Relaxed structures from a DFT study of these cases:
- (cyclopentadienyl)trimethoxohafnium adsorbed on AlN(0001), with NH2 on three in four of the top Al atoms and NH3 on the rest
- the reaction N-H* + HfCp(OMe)3 → N-Hf(C5H5)(OMe)2* + MeOH (HfCp(OMe)3 = (cyclopentadienyl)trimethoxohafnium) on AlN(0001), with NH2 on three in four of the top Al atoms and NH3 on the rest
- the reaction N-H* + HfCp(OMe)3 → N-Hf(OMe)3* + CpH (HfCp(OMe)3 = (cyclopentadienyl)trimethoxohafnium) on AlN(0001), with NH2 on three in four of the top Al atoms and NH3 on the rest

They can include metastable forms and reference structures, such as a clean host or a free molecule. Learned potentials proposed many of the starting structures, and made any amorphous part.

A slab (Al48C8H50HfN60O3), relaxed in r2SCAN+rVV10 with the first 57 atoms held:
170
Lattice="10.7517 0 0 -5.3759 9.3113 0 0 0 32.5" pbc="T T F"
H 1.787 0.009 6
H -0.886 1.552 6
H 1.786 3.095 6
H 7.163 3.113 6
H 4.49 4.656 6
H 1.787 6.216 6
H 7.163 6.199 6
H -0.885 7.759 6
H 1.787 9.303 6
N 7.169 0.002 7.022
N 4.48 1.552 7.023
N 9.854 1.552 7.022
N 1.793 3.106 7.022
N 7.169 3.103 7.022
N -0.896 4.656 7.023
N 4.478 4.656 7.022
N -3.583 6.209 7.023
N 1.793 6.206 7.022
N -0.897 7.76 7.023
N 4.48 7.759 7.023
N -3.583 9.31 7.023
Al 3.621 0.063 7.587
Al 0.896 1.552 7.617
Al 6.199 1.552 7.587
Al 3.62 3.04 7.587
Al -1.755 3.167 7.587
Al 0.823 4.656 7.587
Al 6.272 4.656 7.617
Al -1.755 6.144 7.587
Al 3.62 6.271 7.587
Al 0.896 7.76 7.617
Al 6.199 7.759 7.587
Al 3.621 9.248 7.587
N 3.584 0 9.482
N 8.96 0 9.482
N 0.896 1.552 9.482
N 6.272 1.552 9.482
N -1.792 3.104 9.482
N 3.584 3.104 9.482
N 0.896 4.656 9.482
N 6.272 4.656 9.482
N -1.792 6.208 9.482
N 3.584 6.208 9.482
N -4.48 7.759 9.482
N 0.896 7.759 9.482
Al 1.792 0 10.07
Al 7.168 0 10.07
Al -0.896 1.552 10.07
Al 4.48 1.552 10.07
Al 1.792 3.104 10.07
Al 7.168 3.104 10.07
Al -0.896 4.656 10.07
Al 4.48 4.656 10.07
Al -3.584 6.208 10.07
Al 1.792 6.208 10.07
Al -0.896 7.759 10.07
Al 4.48 7.759 10.07
N 1.79 0.007 11.946
N 1.787 3.103 11.95
N 4.484 4.652 11.949
N 7.164 6.203 11.946
N -0.889 7.757 11.946
N 7.164 -0.001 11.952
N -0.893 1.55 11.952
N 4.481 1.554 11.956
N 7.169 3.109 11.953
N -0.894 4.654 11.958
N 1.794 6.213 11.951
N 4.478 7.76 11.959
Al 8.954 0.005 12.569
Al 0.894 1.555 12.581
Al 6.277 1.556 12.567
Al 3.576 3.107 12.563
Al 8.961 3.097 12.569
Al 0.904 4.661 12.566
Al 6.27 4.655 12.582
Al -1.797 6.211 12.555
Al 3.585 6.199 12.566
Al -4.473 7.762 12.551
Al 0.898 7.76 12.582
Al -1.792 9.305 12.551
N 3.565 3.1 14.445
N -1.801 6.211 14.431
N 3.597 6.193 14.449
N -4.469 7.765 14.426
N -1.79 9.299 14.425
N 0.894 1.555 14.46
N 6.273 1.565 14.452
N -1.781 3.096 14.455
N 0.905 4.675 14.45
N 6.269 4.657 14.461
N 0.897 7.762 14.461
N 3.573 9.31 14.457
Al 4.471 1.547 14.968
Al -0.893 4.664 14.974
Al 4.49 7.756 14.966
Al 1.799 0.005 15.055
Al 7.153 0.007 15.089
Al 9.861 1.54 15.098
Al 1.772 3.11 15.085
Al 7.176 3.116 15.083
Al 4.481 4.629 15.087
Al 1.81 6.226 15.082
Al 7.161 6.212 15.064
Al -0.896 7.751 15.064
N 1.877 0.073 16.913
N 7.001 0.06 16.937
N 9.894 1.391 16.945
N 4.409 1.481 16.9
N 1.602 3.153 16.924
N 7.31 3.217 16.927
N 4.563 4.453 16.926
N -0.922 4.746 16.905
N 7.062 6.226 16.932
N 1.941 6.381 16.922
N -0.867 7.655 16.93
N 4.575 7.744 16.898
H 5.205 0.914 17.216
H 3.512 1.025 17.171
H -1.817 4.347 17.214
H 7.11 5.252 17.232
H -0.869 5.747 17.184
H 5.405 7.184 17.179
H 3.698 7.342 17.248
H -0.041 8.161 17.247
H 4.682 8.717 17.211
H 1.053 0.565 17.255
H 4.48 2.438 17.262
H -0.147 4.2 17.295
H 7.192 0.922 17.424
H 9.067 1.095 17.441
H 7.995 2.626 17.375
H 1.845 4.009 17.402
H 5.169 5.085 17.432
H 2.526 5.722 17.417
H -2.886 6.654 17.38
H -1.636 8.151 17.368
H -3.557 8.475 17.357
H -0.337 2.067 17.491
H 1.916 2.378 17.495
H 6.461 3.266 17.475
H 3.742 4.285 17.49
H 1.097 6.505 17.468
H 1.976 8.578 17.459
H 4.443 5.877 19.402
H 3.831 0.301 19.473
H 8.803 2.712 19.488
H -1.894 4.475 19.647
H 2.967 6.848 19.559
O 2.712 4.814 19.73
H -3.199 9.03 19.705
O 2.443 1.744 19.926
O -0.101 3.5 19.899
C 3.489 5.96 19.934
C -1.487 3.537 20.04
C 2.919 0.439 20.063
Hf 1.699 3.392 20.597
H 3.707 6.113 20.998
H 3.151 0.21 21.111
H -1.785 3.446 21.093
H 3.96 4.21 22.642
H 1.825 5.844 22.593
C 2.927 3.908 22.723
C 1.801 4.77 22.697
C 2.457 2.582 22.845
C 0.641 3.974 22.8
H -0.376 4.334 22.785
H 3.071 1.694 22.872
H 0.386 1.763 22.948
C 1.042 2.618 22.88

A slab (Al48H36N60), relaxed in r2SCAN+rVV10 with the first 57 atoms held:
144
Lattice="10.7517 0 0 -5.3759 9.3113 0 0 0 32.5" pbc="T T F"
H 1.787 0.009 6
H -0.886 1.552 6
H 1.786 3.095 6
H 7.163 3.113 6
H 4.49 4.656 6
H 1.787 6.216 6
H 7.163 6.199 6
H -0.885 7.759 6
H 1.787 9.303 6
N 7.169 0.002 7.022
N 4.48 1.552 7.023
N 9.854 1.552 7.022
N 1.793 3.106 7.022
N 7.169 3.103 7.022
N -0.896 4.656 7.023
N 4.478 4.656 7.022
N -3.583 6.209 7.023
N 1.793 6.206 7.022
N -0.897 7.76 7.023
N 4.48 7.759 7.023
N -3.583 9.31 7.023
Al 3.621 0.063 7.587
Al 0.896 1.552 7.617
Al 6.199 1.552 7.587
Al 3.62 3.041 7.587
Al -1.755 3.167 7.587
Al 0.823 4.656 7.587
Al 6.272 4.656 7.617
Al -1.755 6.144 7.587
Al 3.62 6.271 7.587
Al 0.896 7.76 7.617
Al 6.199 7.759 7.587
Al 3.621 9.248 7.587
N 3.584 0 9.482
N 8.96 0 9.482
N 0.896 1.552 9.482
N 6.272 1.552 9.482
N -1.792 3.104 9.482
N 3.584 3.104 9.482
N 0.896 4.656 9.482
N 6.272 4.656 9.482
N -1.792 6.207 9.482
N 3.584 6.207 9.482
N -4.48 7.759 9.482
N 0.896 7.759 9.482
Al 1.792 0 10.07
Al 7.168 0 10.07
Al -0.896 1.552 10.07
Al 4.48 1.552 10.07
Al 1.792 3.104 10.07
Al 7.168 3.104 10.07
Al -0.896 4.656 10.07
Al 4.48 4.656 10.07
Al -3.584 6.207 10.07
Al 1.792 6.207 10.07
Al -0.896 7.759 10.07
Al 4.48 7.759 10.07
N 1.792 0.007 11.946
N 1.787 3.102 11.949
N 7.163 6.202 11.947
N -0.889 7.759 11.944
N 7.166 0 11.953
N -0.894 1.547 11.954
N 4.481 1.556 11.958
N 7.167 3.107 11.954
N -0.896 4.651 11.956
N 4.483 4.655 11.952
N 1.793 6.212 11.95
N 4.479 7.759 11.958
Al -1.794 6.212 12.548
Al 8.956 0.001 12.572
Al 0.895 1.553 12.582
Al 6.277 1.555 12.571
Al 3.575 3.109 12.568
Al 8.959 3.094 12.569
Al 0.902 4.658 12.563
Al 6.27 4.653 12.583
Al 3.584 6.202 12.568
Al -4.473 7.763 12.553
Al 0.898 7.76 12.577
Al -1.791 9.307 12.554
N 3.565 3.107 14.449
N 0.896 4.669 14.443
N -1.794 6.213 14.42
N -4.467 7.766 14.429
N -1.787 9.304 14.429
N 0.894 1.55 14.459
N 6.275 1.56 14.46
N 8.966 3.091 14.456
N 6.272 4.654 14.463
N 3.589 6.201 14.456
N 0.899 7.759 14.451
N 3.577 9.299 14.462
Al 4.471 1.553 14.98
Al -0.9 4.662 14.964
Al -3.578 6.211 15.049
Al 4.494 7.749 14.978
Al 1.805 0.007 15.063
Al 9.861 1.534 15.095
Al 1.767 3.107 15.092
Al 7.177 3.112 15.091
Al 4.483 4.64 15.094
Al 1.798 6.21 15.071
Al -0.893 7.756 15.063
Al 1.779 9.306 15.085
N 1.886 0.116 16.921
N 7.011 0.089 16.931
N 9.889 1.368 16.938
N 4.378 1.569 16.91
N 1.559 3.186 16.924
N 7.274 3.225 16.939
N 4.533 4.516 16.944
N -0.93 4.736 16.897
N 1.842 6.149 16.929
N 7.12 6.268 16.914
N -0.868 7.669 16.926
N 4.715 7.713 16.919
H 5.648 7.235 17.088
H 1.042 0.581 17.25
H 3.48 1.105 17.169
H 4.407 2.555 17.224
H -0.125 4.193 17.246
H -1.812 4.319 17.215
H -0.901 5.733 17.187
H -0.011 8.126 17.233
H 4.749 8.691 17.242
H 5.157 1.031 17.295
H 7.119 1.014 17.324
H 1.888 4.061 17.323
H 7.131 5.309 17.26
H -2.808 6.688 17.33
H 9.043 1.1 17.42
H 7.948 2.667 17.442
H 3.648 4.775 17.367
H 5.24 5.076 17.404
H 0.939 6.253 17.376
H 2.391 6.873 17.368
H -1.599 8.208 17.376
H -3.475 8.549 17.424
H -0.354 2.064 17.471
H 1.886 2.424 17.503
H 6.426 3.316 17.485
H 4.042 7.186 17.459
H 2.002 8.73 17.589

A slab (Al48C3H44HfN60O3), relaxed in r2SCAN+rVV10 with the first 57 atoms held:
159
Lattice="10.7517 0 0 -5.3759 9.3113 0 0 0 32.5" pbc="T T F"
H 1.787 0.009 6
H -0.886 1.552 6
H 1.786 3.095 6
H 7.163 3.113 6
H 4.49 4.656 6
H 1.787 6.216 6
H 7.163 6.199 6
H -0.885 7.759 6
H 1.787 9.303 6
N 7.169 0.002 7.022
N 4.48 1.552 7.023
N 9.854 1.552 7.022
N 1.793 3.106 7.022
N 7.169 3.103 7.022
N -0.896 4.656 7.023
N 4.478 4.656 7.022
N -3.583 6.209 7.023
N 1.793 6.206 7.022
N -0.897 7.76 7.023
N 4.48 7.759 7.023
N -3.583 9.31 7.023
Al 3.621 0.063 7.587
Al 0.896 1.552 7.617
Al 6.199 1.552 7.587
Al 3.62 3.041 7.587
Al -1.755 3.167 7.587
Al 0.823 4.656 7.587
Al 6.272 4.656 7.617
Al -1.755 6.144 7.587
Al 3.62 6.271 7.587
Al 0.896 7.76 7.617
Al 6.199 7.759 7.587
Al 3.621 9.248 7.587
N 3.584 0 9.482
N 8.96 0 9.482
N 0.896 1.552 9.482
N 6.272 1.552 9.482
N -1.792 3.104 9.482
N 3.584 3.104 9.482
N 0.896 4.656 9.482
N 6.272 4.656 9.482
N -1.792 6.207 9.482
N 3.584 6.207 9.482
N -4.48 7.759 9.482
N 0.896 7.759 9.482
Al 1.792 0 10.07
Al 7.168 0 10.07
Al -0.896 1.552 10.07
Al 4.48 1.552 10.07
Al 1.792 3.104 10.07
Al 7.168 3.104 10.07
Al -0.896 4.656 10.07
Al 4.48 4.656 10.07
Al -3.584 6.207 10.07
Al 1.792 6.207 10.07
Al -0.896 7.759 10.07
Al 4.48 7.759 10.07
N 1.787 0.004 11.943
N 1.79 3.1 11.949
N -0.898 4.652 11.949
N 7.164 6.201 11.949
N -0.889 7.759 11.946
N -0.897 1.552 11.955
N 4.485 1.556 11.956
N 7.168 3.108 11.956
N 4.485 4.657 11.953
N 1.792 6.212 11.95
N 4.478 7.757 11.96
N 1.79 9.309 11.954
Al -1.795 9.309 12.545
Al 8.957 0.002 12.57
Al 0.892 1.551 12.573
Al 6.281 1.555 12.573
Al -1.793 3.105 12.581
Al 3.583 3.11 12.561
Al 0.892 4.657 12.552
Al 6.273 4.653 12.592
Al -1.792 6.206 12.558
Al 3.582 6.201 12.568
Al -4.473 7.758 12.557
Al 0.898 7.76 12.579
N 3.578 0.004 14.413
N 3.577 3.108 14.445
N 0.894 4.659 14.425
N -1.789 6.211 14.426
N -4.471 7.762 14.435
N 0.893 1.554 14.45
N 6.28 1.555 14.462
N -1.785 3.104 14.467
N 6.27 4.654 14.475
N 3.579 6.198 14.461
N 0.901 7.754 14.462
N 3.582 9.301 14.457
Al 4.478 1.546 14.971
Al 1.774 3.111 15.026
Al 4.491 7.75 14.983
Al -0.906 7.766 15.047
Al 1.802 0.006 15.061
Al -0.892 1.546 15.08
Al 7.182 3.112 15.113
Al 4.483 4.645 15.098
Al -0.889 4.664 15.053
Al -3.57 6.21 15.064
Al 1.779 6.195 15.051
Al 1.79 9.304 15.087
N 1.858 0.118 16.921
N 7.058 0.066 16.942
N 9.908 1.381 16.92
N 4.433 1.519 16.911
N 1.799 3.15 16.907
N 4.574 4.557 16.94
N -0.83 4.8 16.932
N 1.781 6.125 16.948
N 7.107 6.255 16.928
N -0.865 7.752 16.885
N 4.674 7.758 16.93
N 7.263 3.155 16.953
H -0.948 5.824 17.086
H 5.56 7.229 17.143
H 0.97 0.514 17.231
H 3.523 1.107 17.199
H 2.757 3.356 17.171
H 7.195 5.29 17.249
H -0.024 8.217 17.22
H 4.773 8.746 17.212
H 5.192 0.93 17.264
H 7.126 1.023 17.279
H 9.023 1.093 17.316
H 1.667 2.208 17.27
H 4.551 2.479 17.259
H -1.689 4.383 17.289
H 5.368 5.068 17.31
H 2.732 6.03 17.29
H -2.844 6.707 17.356
H 1.389 6.964 17.363
H -1.615 8.204 17.388
H -3.451 8.556 17.43
H -0.482 2.115 17.521
H 8.03 2.78 17.49
H 6.468 3.333 17.548
H 3.931 7.344 17.477
H 2.208 8.794 17.578
H 3.862 4.639 17.664
Hf 0.819 4.592 18.457
O 2.696 4.563 19.221
O 0.061 3.043 19.352
O 0.171 6.083 19.512
H -0.113 8.118 19.579
H 3.092 2.577 19.703
H 0.182 1.036 19.785
H 4.476 3.688 19.791
H 9.334 1.772 20.004
C 3.393 3.605 19.964
C -0.339 1.947 20.108
C 0.102 7.262 20.235
H 1.048 7.462 20.755
H 3.22 3.732 21.04
H -0.693 7.215 20.99
H -0.125 2.107 21.17

A slab (Al48C3H44HfN60O3), relaxed in r2SCAN+rVV10 with the first 57 atoms held:
159
Lattice="10.7517 0 0 -5.3759 9.3113 0 0 0 32.5" pbc="T T F"
H 1.787 0.009 6
H -0.886 1.552 6
H 1.786 3.095 6
H 7.163 3.113 6
H 4.49 4.656 6
H 1.787 6.216 6
H 7.163 6.199 6
H -0.885 7.759 6
H 1.787 9.303 6
N 7.169 0.002 7.022
N 4.48 1.552 7.023
N 9.854 1.552 7.022
N 1.793 3.106 7.022
N 7.169 3.103 7.022
N -0.896 4.656 7.023
N 4.478 4.656 7.022
N -3.583 6.209 7.023
N 1.793 6.206 7.022
N -0.897 7.76 7.023
N 4.48 7.759 7.023
N -3.583 9.31 7.023
Al 3.621 0.063 7.587
Al 0.896 1.552 7.617
Al 6.199 1.552 7.587
Al 3.62 3.04 7.587
Al -1.755 3.167 7.587
Al 0.823 4.656 7.587
Al 6.272 4.656 7.617
Al -1.755 6.144 7.587
Al 3.62 6.271 7.587
Al 0.896 7.76 7.617
Al 6.199 7.759 7.587
Al 3.621 9.248 7.587
N 3.584 0 9.482
N 8.96 0 9.482
N 0.896 1.552 9.482
N 6.272 1.552 9.482
N -1.792 3.104 9.482
N 3.584 3.104 9.482
N 0.896 4.656 9.482
N 6.272 4.656 9.482
N -1.792 6.208 9.482
N 3.584 6.208 9.482
N -4.48 7.759 9.482
N 0.896 7.759 9.482
Al 1.792 0 10.07
Al 7.168 0 10.07
Al -0.896 1.552 10.07
Al 4.48 1.552 10.07
Al 1.792 3.104 10.07
Al 7.168 3.104 10.07
Al -0.896 4.656 10.07
Al 4.48 4.656 10.07
Al -3.584 6.208 10.07
Al 1.792 6.208 10.07
Al -0.896 7.759 10.07
Al 4.48 7.759 10.07
N 1.79 0.004 11.95
N 1.79 3.099 11.948
N -0.9 4.654 11.948
N 1.793 6.213 11.949
N -0.892 7.759 11.946
N -0.894 1.551 11.952
N 4.481 1.553 11.959
N 7.168 3.109 11.952
N 4.486 4.656 11.951
N 7.164 6.202 11.952
N 4.481 7.76 11.959
N 1.791 9.308 11.951
Al 0.892 4.657 12.544
Al 8.956 0.004 12.569
Al 0.892 1.551 12.577
Al 6.282 1.555 12.564
Al 3.582 3.11 12.559
Al 8.959 3.102 12.573
Al 6.273 4.654 12.592
Al -1.793 6.209 12.563
Al 3.586 6.202 12.562
Al -4.472 7.759 12.565
Al 0.893 7.761 12.576
Al -1.793 9.304 12.56
N 6.28 1.555 14.444
N 3.574 3.109 14.445
N 0.893 4.658 14.415
N -1.789 6.213 14.435
N -4.471 7.765 14.445
N -1.79 9.308 14.441
N 0.893 1.557 14.459
N -1.786 3.1 14.454
N 6.267 4.651 14.475
N 3.584 6.199 14.451
N 0.892 7.755 14.454
N 3.58 9.309 14.455
Al 4.486 1.55 14.962
Al 1.774 3.117 15.026
Al -0.893 4.659 15.024
Al 1.777 6.201 15.024
Al 4.484 7.755 14.986
Al 1.8 0.007 15.075
Al 9.853 1.548 15.084
Al 7.179 3.105 15.106
Al 4.48 4.646 15.095
Al -3.578 6.207 15.078
Al -0.898 7.761 15.08
Al 1.789 9.306 15.088
N 1.868 0.139 16.934
N 9.874 1.389 16.923
N 4.443 1.593 16.904
N 7.272 3.146 16.942
N 1.775 3.189 16.917
N 4.567 4.551 16.945
N -0.884 4.748 16.911
N 1.817 6.126 16.911
N 7.066 6.222 16.94
N -0.921 7.844 16.914
N 4.626 7.77 16.927
N 1.78 9.182 16.939
H -1.257 5.682 17.09
H 2.778 5.848 17.111
H 0.986 0.546 17.249
H 3.535 1.196 17.212
H 4.564 2.575 17.199
H 2.735 3.327 17.213
H -1.65 4.142 17.219
H 5.427 7.158 17.199
H 4.84 8.741 17.186
H 0.9 8.757 17.234
H 9.075 0.925 17.336
H 5.2 1.034 17.285
H 1.564 2.264 17.284
H 5.359 5.074 17.305
H 7.247 5.275 17.276
H -2.939 6.778 17.347
H 1.75 7.074 17.286
H 7.951 2.591 17.441
H 3.777 7.532 17.428
H -1.536 8.47 17.409
H -3.439 8.581 17.448
H 7.233 0.74 17.453
H 6.468 3.313 17.528
H -0.592 2.117 17.571
H -0.429 7.283 17.597
H 3.878 4.566 17.692
Hf 0.806 4.661 18.423
O 0.017 3.097 19.31
O 2.617 4.652 19.284
O 0.059 6.185 19.38
H 4.268 5.872 19.548
H -0.052 1.06 19.61
H -1.66 7.223 19.833
C 0.168 1.992 20.148
C 3.358 5.538 20.072
H -0.139 8.098 20.109
C -0.618 7.112 20.165
H 2.775 6.431 20.337
H 1.192 1.925 20.537
H -0.518 2.058 21.001
H 3.679 5.056 21.002
H -0.632 6.801 21.215

A slab (Al48H36N60), relaxed in r2SCAN+rVV10 with the first 57 atoms held:
144
Lattice="10.7517 0 0 -5.3759 9.3113 0 0 0 32.5" pbc="T T F"
H 1.787 0.009 6
H -0.886 1.552 6
H 1.786 3.095 6
H 7.163 3.113 6
H 4.49 4.656 6
H 1.787 6.216 6
H 7.163 6.199 6
H -0.885 7.759 6
H 1.787 9.303 6
N 7.169 0.002 7.022
N 4.48 1.552 7.023
N 9.854 1.552 7.022
N 1.793 3.106 7.022
N 7.169 3.103 7.022
N -0.896 4.656 7.023
N 4.478 4.656 7.022
N -3.583 6.209 7.023
N 1.793 6.206 7.022
N -0.897 7.76 7.023
N 4.48 7.759 7.023
N -3.583 9.31 7.023
Al 3.621 0.063 7.587
Al 0.896 1.552 7.617
Al 6.199 1.552 7.587
Al 3.62 3.041 7.587
Al -1.755 3.167 7.587
Al 0.823 4.656 7.587
Al 6.272 4.656 7.617
Al -1.755 6.144 7.587
Al 3.62 6.271 7.587
Al 0.896 7.76 7.617
Al 6.199 7.759 7.587
Al 3.621 9.248 7.587
N 3.584 0 9.482
N 8.96 0 9.482
N 0.896 1.552 9.482
N 6.272 1.552 9.482
N -1.792 3.104 9.482
N 3.584 3.104 9.482
N 0.896 4.656 9.482
N 6.272 4.656 9.482
N -1.792 6.207 9.482
N 3.584 6.207 9.482
N -4.48 7.759 9.482
N 0.896 7.759 9.482
Al 1.792 0 10.07
Al 7.168 0 10.07
Al -0.896 1.552 10.07
Al 4.48 1.552 10.07
Al 1.792 3.104 10.07
Al 7.168 3.104 10.07
Al -0.896 4.656 10.07
Al 4.48 4.656 10.07
Al -3.584 6.207 10.07
Al 1.792 6.207 10.07
Al -0.896 7.759 10.07
Al 4.48 7.759 10.07
N 1.786 3.099 11.946
N 4.487 4.653 11.946
N 1.791 6.215 11.946
N 1.793 0.004 11.952
N 7.163 -0.001 11.951
N -0.893 1.548 11.951
N 4.482 1.551 11.958
N 7.17 3.109 11.952
N -0.898 4.655 11.958
N 7.164 6.206 11.952
N -0.892 7.756 11.952
N 4.48 7.761 11.958
Al 8.952 0.003 12.567
Al 0.895 1.551 12.582
Al 6.279 1.558 12.567
Al 3.578 3.108 12.553
Al 8.961 3.095 12.567
Al 0.903 4.659 12.553
Al 6.274 4.656 12.582
Al -1.798 6.211 12.567
Al 3.583 6.2 12.553
Al -4.474 7.763 12.567
Al 0.895 7.761 12.583
Al -1.791 9.304 12.567
N 3.572 3.108 14.428
N 0.906 4.665 14.428
N 3.587 6.194 14.427
N 0.894 1.551 14.46
N 6.278 1.571 14.452
N -1.778 3.089 14.452
N 6.274 4.655 14.461
N -1.803 6.204 14.452
N -4.477 7.771 14.451
N 0.896 7.761 14.461
N -1.783 9.303 14.451
N 3.565 9.306 14.452
Al 4.476 1.561 14.97
Al -0.886 4.654 14.969
Al 4.474 7.751 14.969
Al 1.802 0.01 15.088
Al 7.144 0.007 15.085
Al 9.862 1.527 15.085
Al 1.784 3.11 15.063
Al 7.186 3.121 15.085
Al 4.479 4.645 15.063
Al 1.802 6.212 15.063
Al 7.155 6.213 15.089
Al -0.894 7.745 15.089
N 1.926 0.113 16.931
N 6.957 0.062 16.928
N 9.911 1.336 16.927
N 4.436 1.647 16.901
N 1.662 3.125 16.924
N 7.329 3.257 16.928
N 4.527 4.53 16.924
N -0.79 4.648 16.9
N 1.88 6.308 16.924
N 7.007 6.26 16.933
N -0.858 7.594 16.933
N 4.425 7.673 16.9
H 3.537 1.257 17.212
H 1.688 2.155 17.238
H 4.506 2.652 17.172
H 0.044 4.084 17.173
H 5.353 5.036 17.24
H -0.676 5.622 17.21
H 1.031 6.773 17.243
H 5.215 7.092 17.209
H 3.522 7.23 17.174
H 5.211 1.089 17.271
H -1.66 4.258 17.271
H 4.519 8.624 17.267
H 7.164 0.935 17.393
H 9.056 1.084 17.402
H 7.983 2.644 17.395
H 2.445 3.555 17.402
H 3.763 4.993 17.402
H 1.861 5.415 17.401
H -3.561 7.12 17.428
H -1.683 7.308 17.438
H -2.781 8.84 17.411
H 1.074 0.194 17.47
H -0.321 1.984 17.504
H 6.509 3.371 17.508
H 7.352 5.468 17.46
H -0.339 8.285 17.46
H 1.898 8.607 17.506

A slab (Al48C7H46HfN60O2), relaxed in r2SCAN+rVV10 with the first 57 atoms held:
164
Lattice="10.7517 0 0 -5.3759 9.3113 0 0 0 32.5" pbc="T T F"
H 1.787 0.009 6
H -0.886 1.552 6
H 1.786 3.095 6
H 7.163 3.113 6
H 4.49 4.656 6
H 1.787 6.216 6
H 7.163 6.199 6
H -0.885 7.759 6
H 1.787 9.303 6
N 7.169 0.002 7.022
N 4.48 1.552 7.023
N 9.854 1.552 7.022
N 1.793 3.106 7.022
N 7.169 3.103 7.022
N -0.896 4.656 7.023
N 4.478 4.656 7.022
N -3.583 6.209 7.023
N 1.793 6.206 7.022
N -0.897 7.76 7.023
N 4.48 7.759 7.023
N -3.583 9.31 7.023
Al 3.621 0.063 7.587
Al 0.896 1.552 7.617
Al 6.199 1.552 7.587
Al 3.62 3.041 7.587
Al -1.755 3.167 7.587
Al 0.823 4.656 7.587
Al 6.272 4.656 7.617
Al -1.755 6.144 7.587
Al 3.62 6.271 7.587
Al 0.896 7.76 7.617
Al 6.199 7.759 7.587
Al 3.621 9.248 7.587
N 3.584 0 9.482
N 8.96 0 9.482
N 0.896 1.552 9.482
N 6.272 1.552 9.482
N -1.792 3.104 9.482
N 3.584 3.104 9.482
N 0.896 4.656 9.482
N 6.272 4.656 9.482
N -1.792 6.207 9.482
N 3.584 6.207 9.482
N -4.48 7.759 9.482
N 0.896 7.759 9.482
Al 1.792 0 10.07
Al 7.168 0 10.07
Al -0.896 1.552 10.07
Al 4.48 1.552 10.07
Al 1.792 3.104 10.07
Al 7.168 3.104 10.07
Al -0.896 4.656 10.07
Al 4.48 4.656 10.07
Al -3.584 6.207 10.07
Al 1.792 6.207 10.07
Al -0.896 7.759 10.07
Al 4.48 7.759 10.07
N 1.791 0.004 11.948
N -0.894 1.551 11.949
N 4.482 1.555 11.949
N 1.79 3.101 11.946
N 4.486 4.654 11.949
N 1.789 6.215 11.948
N -0.891 7.759 11.948
N 7.166 3.104 11.956
N -0.9 4.657 11.961
N 7.17 6.2 11.954
N 4.481 7.757 11.955
N 1.787 9.309 11.956
Al 3.589 0.002 12.552
Al 8.958 0.002 12.56
Al 0.894 1.554 12.57
Al 6.267 1.553 12.58
Al 3.584 3.105 12.565
Al 8.957 3.097 12.568
Al 0.902 4.659 12.553
Al 6.272 4.652 12.588
Al -1.791 6.218 12.572
Al 3.581 6.199 12.559
Al -4.473 7.756 12.556
Al 0.892 7.761 12.585
N 3.586 0.003 14.421
N 0.894 1.552 14.446
N 3.574 3.106 14.439
N 0.901 4.663 14.428
N 3.576 6.198 14.437
N -4.469 7.757 14.435
N 3.586 9.304 14.442
N 6.259 1.552 14.467
N -1.784 3.094 14.456
N 6.274 4.648 14.468
N -1.781 6.226 14.468
N 0.883 7.764 14.47
Al 1.808 0.008 15.026
Al -0.889 4.66 14.972
Al 4.486 7.746 14.967
Al 7.168 0.004 15.062
Al -0.885 1.534 15.082
Al 4.446 1.552 15.058
Al 1.786 3.103 15.05
Al 7.171 3.099 15.087
Al 4.477 4.644 15.082
Al -3.582 6.205 15.087
Al 1.786 6.213 15.065
Al -0.914 7.793 15.098
N 9.906 1.36 16.923
N 1.663 3.17 16.897
N 7.287 3.175 16.935
N -0.814 4.563 16.915
N 4.477 4.56 16.939
N 7.08 6.137 16.917
N 1.832 6.26 16.934
N 4.52 7.62 16.907
N -3.544 9.245 16.897
N 1.738 9.268 16.902
N 4.395 1.539 16.956
N -0.941 8.013 17.002
H 0.061 4.016 17.136
H -3.734 8.277 17.136
H 0.991 0.417 17.221
H 5.357 1.284 17.174
H 4.345 2.536 17.22
H 7.212 5.168 17.207
H 5.343 7.037 17.164
H 3.655 7.148 17.215
H 0.021 8.323 17.203
H 2.498 3.572 17.313
H -1.669 4.108 17.253
H 5.311 5 17.319
H 4.605 8.548 17.325
H 9.074 0.995 17.363
H 1.594 2.288 17.394
H 7.917 2.536 17.397
H 3.714 5.05 17.391
H 1.736 5.352 17.375
H -0.736 5.462 17.372
H 1.115 6.834 17.356
H 2.157 8.513 17.424
H 7.167 0.796 17.455
H 6.436 3.258 17.478
H -0.376 1.979 17.568
H -3.189 6.696 17.621
H -1.136 7.188 17.558
Hf 3.394 0.213 18.566
O 1.885 1.36 19.148
H 6.235 1.787 19.085
O -2.79 7.726 19.076
H 1.012 8.413 19.354
C 5.576 1.159 19.664
H 1.365 3.276 19.67
H 6.541 6.464 19.847
C 0.278 9.062 19.804
C 1.343 2.252 20.067
C -3.747 7.439 20.05
H -4.548 8.194 20.075
H 0.294 1.999 20.275
C 4.499 1.62 20.439
H 4.172 2.646 20.517
C -0.732 8.667 20.704
H 1.879 2.251 21.024
H -0.951 7.653 20.999
C 3.919 0.497 21.082
H -3.308 7.396 21.058
H 3.058 0.511 21.734
